Relaxed point defects in Cu2CdGeSeS3 (Cm)

Each is one defect in a periodic cell, named by the atoms that it adds and removes. Nearby atoms may have rearranged, and its site needn't be the most stable one. Unless it was free, the lattice is the bulk crystal's, which may come from another functional.

One interstitial Cd atom (Cd7Cu12Ge6S18Se6), loosely relaxed in r2SCAN:
49
Lattice="3.8793 -7.861 -5.3175 3.9934 -7.861 5.3078 -7.8726 -7.861 0.0097" pbc="T T T"
S -2.04 -13.775 -4.304
S 1.932 -9.687 -4.086
Ge -3.547 -11.805 -3.633
Cd -0.656 -11.829 -3.421
Cd -1.952 -15.733 -2.73
Cd -1.883 -7.917 -2.719
Ge 1.935 -7.894 -2.71
Cd 2.216 -11.806 -2.527
Cd 1.814 -3.963 -2.426
Se -0.066 -19.66 -1.414
S 0.149 -15.708 -1.336
Se 3.807 -15.689 -1.29
Se -4.059 -7.915 -1.268
S 0.191 -7.881 -1.287
S -3.777 -11.818 -1.247
S 4.29 -11.818 -1.224
Se 3.786 -7.895 -1.227
Se -0.33 -3.938 -1.084
Se 0.081 -11.792 -1.024
Cu -0.087 -21.737 -0.076
Cu 4.034 -17.792 -0.068
Cu -0.077 -17.59 -0.084
Cu -3.851 -5.837 -0.055
Cu -3.888 -13.671 0.014
Cu -3.902 -9.979 0.034
Cu 4.016 -9.951 0.042
Cu 0.101 -13.929 0.061
Cu 3.992 -13.681 0.057
Cu 0.109 -9.674 0.084
Cu 0.021 -6.072 0.053
Cu 0.027 -1.817 0.052
S 1.983 -17.713 0.994
S -1.927 -14.012 1.121
S -1.928 -9.594 1.125
S 1.981 -5.727 1.145
S 5.909 -13.946 1.248
S 2.04 -13.618 1.24
S -5.895 -10.011 1.179
S 2.065 -10.022 1.225
S -1.942 -6.052 1.231
S -1.954 -17.558 1.256
Cd -1.829 -11.807 2.362
Ge -5.851 -11.809 2.528
Cd 2.071 -7.859 2.533
Ge -1.941 -15.733 2.582
Ge 1.969 -11.815 2.576
Ge -1.963 -7.871 2.583
S 0.17 -11.816 3.93
S -3.727 -15.761 3.976
